Relaxed point defects in MgTiO3 (R-3)

Each is one defect in a periodic cell, named by the atoms that it adds and removes. Nearby atoms may have rearranged, and its site needn't be the most stable one. Unless it was free, the lattice is the bulk crystal's, which may come from another functional.

As in place of one O atom (AsMg16O47Ti16, charge -1), loosely relaxed in r2SCAN:
80
Lattice="-5.0537 -8.7533 0 -10.1075 0 0 -5.0537 -2.9178 -9.2528" pbc="T T T"
Ti -10.076 -8.797 -8.961
Ti -15.144 -8.714 -8.995
Ti -7.554 -4.38 -8.963
Ti -12.607 -4.395 -8.928
O -11.64 -5.853 -8.258
O -14.107 -10.054 -8.169
O -16.797 -8.953 -8.159
O -9.257 -7.276 -8.235
O -9.232 -4.558 -8.234
O -11.892 -2.811 -8.207
O -6.873 -2.823 -8.155
O -9.108 -10.163 -8.133
O -11.756 -8.894 -8.144
O -14.466 -7.199 -8.145
O -6.569 -5.75 -8.138
O -14.291 -4.541 -8.117
Mg -9.965 -2.805 -7.37
Mg -7.449 -7.362 -7.242
Mg -12.66 -7.273 -7.2
Mg -5.071 -2.922 -7.196
Mg -9.881 -6.238 -6.753
Mg -12.585 -10.149 -6.655
Mg -17.699 -10.284 -6.624
Mg -15.207 -5.827 -6.617
As -10.972 -4.388 -5.879
O -8.445 -8.581 -5.781
O -11.126 -7.458 -5.761
O -8.18 -5.937 -5.77
O -8.473 -2.92 -5.779
O -10.83 -10.274 -5.723
O -15.889 -10.246 -5.74
O -13.486 -8.594 -5.746
O -16.138 -7.385 -5.73
O -13.463 -5.988 -5.669
O -5.919 -4.206 -5.708
O -13.744 -2.958 -5.681
Ti -7.649 -4.31 -4.952
Ti -15.144 -8.793 -4.919
Ti -10.095 -8.756 -4.915
Ti -12.89 -4.424 -4.789
Ti -12.67 -7.314 -4.289
Ti -7.545 -7.266 -4.329
Ti -5.122 -2.879 -4.299
Ti -10.223 -2.915 -4.208
O -11.655 -8.667 -3.489
O -6.62 -8.668 -3.503
O -14.339 -7.447 -3.475
O -9.272 -7.431 -3.547
O -6.894 -5.756 -3.488
O -9.121 -4.267 -3.465
O -6.807 -3.057 -3.506
O -9.395 -1.296 -3.516
O -4.382 -1.345 -3.491
O -12.056 -5.801 -3.402
O -4.204 -4.227 -3.37
O -11.877 -3.079 -3.406
Mg -10.136 -5.826 -2.66
Mg -5.084 -5.847 -2.583
Mg -7.603 -1.438 -2.606
Mg -2.561 -1.431 -2.594
Mg -15.151 -8.746 -2.034
Mg -10.108 -8.73 -2.042
Mg -12.654 -4.375 -1.952
Mg -7.574 -4.362 -2.034
O -13.325 -8.85 -1.105
O -8.28 -8.806 -1.121
O -10.925 -7.119 -1.135
O -5.877 -7.138 -1.106
O -13.617 -5.948 -1.106
O -8.553 -5.905 -1.135
O -5.747 -4.475 -1.113
O -10.796 -4.441 -1.103
O -8.42 -2.736 -1.108
O -3.343 -2.73 -1.13
O -11.07 -1.526 -1.11
O -6.025 -1.533 -1.14
Ti -5.049 -2.906 -0.361
Ti -12.603 -7.315 -0.322
Ti -7.572 -7.276 -0.32
Ti -10.088 -2.89 -0.295

As in place of one O atom (AsMg16O47Ti16, charge +1), loosely relaxed in r2SCAN:
80
Lattice="-5.0537 -8.7533 0 -10.1075 0 0 -5.0537 -2.9178 -9.2528" pbc="T T T"
Ti -10.076 -8.814 -8.97
Ti -15.132 -8.743 -8.962
Ti -7.531 -4.382 -8.955
Ti -12.577 -4.394 -8.897
O -9.212 -7.307 -8.276
O -6.546 -5.749 -8.154
O -9.212 -4.588 -8.191
O -6.852 -2.821 -8.168
O -9.09 -10.168 -8.127
O -14.113 -10.087 -8.149
O -16.792 -8.98 -8.124
O -11.747 -8.893 -8.144
O -14.457 -7.21 -8.148
O -11.574 -5.808 -8.135
O -14.274 -4.555 -8.132
O -11.858 -2.903 -8.055
Mg -7.429 -7.345 -7.268
Mg -9.941 -2.885 -7.279
Mg -12.651 -7.278 -7.223
Mg -5.042 -2.931 -7.23
Mg -9.894 -6.274 -6.85
Mg -12.573 -10.141 -6.66
Mg -15.158 -5.809 -6.672
Mg -17.686 -10.241 -6.626
O -13.48 -8.563 -5.75
O -8.435 -8.577 -5.757
O -11.118 -7.487 -5.752
O -16.116 -7.34 -5.755
O -8.162 -5.966 -5.811
O -8.448 -2.907 -5.793
O -10.804 -10.314 -5.706
O -15.897 -10.228 -5.669
O -13.376 -5.922 -5.725
O -5.898 -4.207 -5.729
O -13.668 -2.987 -5.707
As -10.679 -4.591 -5.452
Ti -7.618 -4.33 -5.023
Ti -10.075 -8.763 -4.896
Ti -15.124 -8.625 -4.915
Ti -12.954 -4.396 -4.759
Ti -12.607 -7.316 -4.295
Ti -7.593 -7.255 -4.326
Ti -5.193 -2.855 -4.303
Ti -10.35 -2.619 -4.224
O -9.538 -4.418 -3.904
O -11.654 -8.67 -3.471
O -6.609 -8.634 -3.515
O -9.284 -7.455 -3.527
O -14.343 -7.439 -3.519
O -6.984 -5.705 -3.488
O -6.866 -3.108 -3.51
O -4.419 -1.373 -3.477
O -9.351 -1.279 -3.456
O -12.072 -5.805 -3.377
O -4.203 -4.261 -3.412
O -11.946 -3.003 -3.419
Mg -10.171 -5.872 -2.583
Mg -5.102 -5.858 -2.597
Mg -7.582 -1.451 -2.557
Mg -2.591 -1.376 -2.567
Mg -15.127 -8.74 -1.989
Mg -10.126 -8.744 -1.995
Mg -12.65 -4.37 -1.93
Mg -7.493 -4.392 -1.938
O -8.287 -8.809 -1.111
O -10.924 -7.143 -1.088
O -5.885 -7.129 -1.118
O -13.6 -5.993 -1.121
O -8.562 -5.907 -1.142
O -10.786 -4.456 -1.121
O -5.703 -4.477 -1.103
O -8.405 -2.793 -1.131
O -3.341 -2.717 -1.129
O -6.03 -1.558 -1.116
O -11.062 -1.532 -1.119
O -13.293 -8.866 -1.05
Ti -12.61 -7.307 -0.282
Ti -7.579 -7.29 -0.313
Ti -10.075 -2.907 -0.319
Ti -5.008 -2.905 -0.347

As in place of one O atom (AsMg16O47Ti16, charge +3), loosely relaxed in r2SCAN:
80
Lattice="-5.0537 -8.7533 0 -10.1075 0 0 -5.0537 -2.9178 -9.2528" pbc="T T T"
Ti -10.126 -8.785 -8.953
Ti -15.16 -8.72 -8.895
Ti -12.698 -4.431 -8.899
Ti -7.512 -4.423 -8.927
Mg -10.104 -2.939 -8.913
O -9.371 -7.253 -8.192
O -9.215 -4.649 -8.183
O -14.16 -10.11 -8.146
O -9.138 -10.143 -8.143
O -16.846 -8.949 -8.125
O -11.794 -8.936 -8.137
O -14.456 -7.204 -8.098
O -6.569 -5.791 -8.11
O -11.626 -5.744 -8.095
O -14.353 -4.561 -8.098
O -12.01 -2.858 -8.131
O -6.91 -2.862 -8.109
Mg -12.635 -7.303 -7.228
Mg -7.548 -7.325 -7.244
Mg -5.077 -2.923 -7.234
Mg -10.045 -6.01 -6.77
Mg -17.729 -10.196 -6.665
Mg -12.695 -10.245 -6.65
Mg -15.155 -5.841 -6.595
As -10.306 -3.179 -6.348
O -8.43 -8.571 -5.759
O -11.105 -7.374 -5.768
O -8.311 -5.892 -5.751
O -10.836 -10.318 -5.742
O -13.5 -8.594 -5.736
O -16.151 -7.402 -5.697
O -13.292 -5.882 -5.706
O -5.943 -4.215 -5.697
O -13.606 -3.011 -5.734
O -15.924 -10.344 -5.617
O -8.656 -2.945 -5.524
Ti -10.125 -8.745 -4.988
Ti -15.11 -8.709 -4.856
Ti -7.565 -4.495 -4.835
Ti -12.823 -4.344 -4.751
Ti -7.583 -7.378 -4.316
Ti -12.611 -7.271 -4.324
Ti -5.167 -2.861 -4.331
Ti -10.063 -2.899 -3.909
O -9.286 -7.474 -3.553
O -4.36 -1.378 -3.553
O -11.648 -8.674 -3.549
O -6.623 -8.686 -3.455
O -14.319 -7.435 -3.537
O -11.909 -5.752 -3.496
O -6.902 -5.775 -3.522
O -4.122 -4.298 -3.515
O -6.764 -3.061 -3.452
O -9.119 -4.37 -3.386
O -11.836 -3.13 -3.437
O -9.376 -1.281 -3.389
Mg -5.081 -5.855 -2.595
Mg -2.574 -1.478 -2.574
Mg -10.104 -5.907 -2.542
Mg -7.549 -1.407 -2.532
Mg -10.104 -8.764 -2.224
Mg -7.595 -4.389 -1.95
Mg -15.166 -8.758 -1.949
Mg -12.611 -4.412 -1.93
O -13.341 -8.852 -1.082
O -5.908 -7.14 -1.111
O -13.628 -5.954 -1.138
O -8.571 -5.934 -1.092
O -10.789 -4.495 -1.068
O -5.76 -4.48 -1.123
O -3.361 -2.781 -1.142
O -8.416 -2.748 -1.069
O -11.11 -1.572 -1.092
O -8.424 -8.841 -1.011
O -10.894 -7.283 -1.006
O -5.953 -1.433 -1.016
Ti -12.684 -7.304 -0.3
Ti -7.575 -7.273 -0.294
Ti -5.017 -2.968 -0.349
Ti -10.109 -2.94 -0.256

As in place of one O atom (AsMg16O47Ti16, atomic moments summing to 0.6 μB), loosely relaxed in r2SCAN:
80
Lattice="-5.0537 -8.7533 0 -10.1075 0 0 -5.0537 -2.9178 -9.2528" pbc="T T T"
Ti -10.082 -8.803 -8.97
Ti -15.139 -8.722 -8.99
Ti -7.552 -4.378 -8.965
Ti -12.605 -4.4 -8.933
O -9.24 -7.285 -8.266
O -14.099 -10.053 -8.161
O -11.629 -5.839 -8.229
O -9.232 -4.561 -8.229
O -6.87 -2.822 -8.158
O -9.098 -10.163 -8.133
O -16.793 -8.976 -8.141
O -11.747 -8.892 -8.138
O -14.474 -7.203 -8.146
O -6.572 -5.752 -8.147
O -14.291 -4.55 -8.125
O -11.871 -2.871 -8.125
Mg -7.449 -7.363 -7.262
Mg -9.929 -2.818 -7.346
Mg -12.669 -7.274 -7.218
Mg -5.059 -2.929 -7.217
Mg -9.893 -6.261 -6.805
Mg -12.569 -10.143 -6.654
Mg -17.685 -10.266 -6.623
Mg -15.221 -5.822 -6.645
O -8.444 -8.573 -5.783
O -11.126 -7.461 -5.764
O -8.201 -5.934 -5.784
As -10.939 -4.44 -5.808
O -8.466 -2.909 -5.781
O -15.882 -10.267 -5.7
O -10.805 -10.29 -5.717
O -13.483 -8.584 -5.74
O -16.143 -7.382 -5.741
O -13.479 -5.977 -5.693
O -5.916 -4.199 -5.706
O -13.694 -2.99 -5.699
Ti -7.658 -4.317 -4.97
Ti -15.151 -8.756 -4.919
Ti -10.078 -8.74 -4.908
Ti -12.991 -4.444 -4.772
Ti -12.659 -7.333 -4.3
Ti -7.553 -7.257 -4.332
Ti -5.172 -2.848 -4.303
Ti -10.231 -2.841 -4.179
O -11.655 -8.663 -3.484
O -6.613 -8.651 -3.508
O -14.335 -7.44 -3.49
O -9.275 -7.436 -3.547
O -12.035 -5.774 -3.457
O -6.911 -5.741 -3.498
O -9.171 -4.276 -3.524
O -6.816 -3.058 -3.497
O -9.382 -1.281 -3.499
O -4.387 -1.346 -3.497
O -4.211 -4.225 -3.373
O -11.879 -3.056 -3.405
Mg -10.14 -5.829 -2.638
Mg -5.097 -5.847 -2.586
Mg -7.598 -1.432 -2.583
Mg -2.563 -1.416 -2.592
Mg -15.143 -8.74 -2.017
Mg -10.111 -8.732 -2.025
Mg -7.581 -4.368 -2.03
Mg -12.645 -4.366 -1.948
O -13.312 -8.852 -1.08
O -8.279 -8.803 -1.121
O -10.929 -7.127 -1.122
O -5.875 -7.134 -1.109
O -13.598 -5.966 -1.122
O -8.558 -5.908 -1.138
O -10.798 -4.45 -1.105
O -5.749 -4.477 -1.114
O -8.423 -2.748 -1.118
O -3.349 -2.722 -1.137
O -11.07 -1.526 -1.115
O -6.03 -1.538 -1.141
Ti -5.043 -2.909 -0.37
Ti -12.606 -7.307 -0.3
Ti -7.574 -7.279 -0.318
Ti -10.09 -2.893 -0.304

As in place of one O atom (AsMg16O47Ti16, charge +2, atomic moments summing to 0.7 μB), loosely relaxed in r2SCAN:
80
Lattice="-5.0537 -8.7533 0 -10.1075 0 0 -5.0537 -2.9178 -9.2528" pbc="T T T"
Ti -10.083 -8.818 -8.983
Ti -15.13 -8.743 -8.937
Ti -12.579 -4.403 -8.89
Ti -7.541 -4.39 -8.947
O -9.201 -7.315 -8.303
O -9.226 -4.605 -8.158
O -9.088 -10.165 -8.145
O -14.117 -10.095 -8.13
O -16.793 -8.987 -8.116
O -11.74 -8.913 -8.141
O -14.455 -7.209 -8.132
O -11.565 -5.818 -8.136
O -6.545 -5.745 -8.15
O -14.277 -4.551 -8.132
O -6.878 -2.833 -8.14
O -11.868 -2.914 -8.042
Mg -7.423 -7.343 -7.286
Mg -9.979 -2.902 -7.321
Mg -5.048 -2.919 -7.251
Mg -12.641 -7.294 -7.244
Mg -9.891 -6.276 -6.892
Mg -15.134 -5.802 -6.676
Mg -17.686 -10.227 -6.644
Mg -12.623 -10.183 -6.641
O -8.435 -8.571 -5.758
O -11.116 -7.492 -5.774
O -16.109 -7.339 -5.762
O -8.153 -5.966 -5.813
O -15.889 -10.264 -5.672
O -10.84 -10.312 -5.696
O -13.481 -8.557 -5.737
O -13.321 -5.872 -5.734
O -5.908 -4.198 -5.739
O -8.598 -2.976 -5.75
O -13.682 -2.946 -5.718
As -10.63 -4.789 -5.243
Ti -7.589 -4.366 -5.007
Ti -10.075 -8.756 -4.903
Ti -15.143 -8.619 -4.909
Ti -12.961 -4.318 -4.764
Ti -12.611 -7.329 -4.323
Ti -7.597 -7.268 -4.333
Ti -5.217 -2.824 -4.307
Ti -10.289 -2.608 -4.232
O -9.497 -4.428 -3.812
O -11.659 -8.654 -3.475
O -6.596 -8.63 -3.523
O -9.281 -7.458 -3.533
O -14.328 -7.425 -3.535
O -11.96 -5.761 -3.466
O -6.983 -5.699 -3.507
O -4.194 -4.266 -3.451
O -6.878 -3.098 -3.516
O -11.917 -2.995 -3.453
O -4.417 -1.369 -3.48
O -9.353 -1.274 -3.437
Mg -5.102 -5.853 -2.603
Mg -2.578 -1.377 -2.565
Mg -10.135 -5.902 -2.511
Mg -7.577 -1.442 -2.536
Mg -10.122 -8.755 -1.987
Mg -15.123 -8.738 -1.967
Mg -12.625 -4.365 -1.927
Mg -7.508 -4.392 -1.937
O -13.581 -5.998 -1.161
O -8.286 -8.816 -1.104
O -10.914 -7.154 -1.078
O -5.887 -7.13 -1.123
O -8.555 -5.912 -1.122
O -10.784 -4.465 -1.101
O -5.705 -4.48 -1.125
O -8.406 -2.791 -1.124
O -3.342 -2.717 -1.136
O -6.029 -1.561 -1.116
O -11.068 -1.532 -1.114
O -13.29 -8.869 -1.048
Ti -5.013 -2.917 -0.362
Ti -12.611 -7.306 -0.292
Ti -7.576 -7.297 -0.301
Ti -10.077 -2.904 -0.314
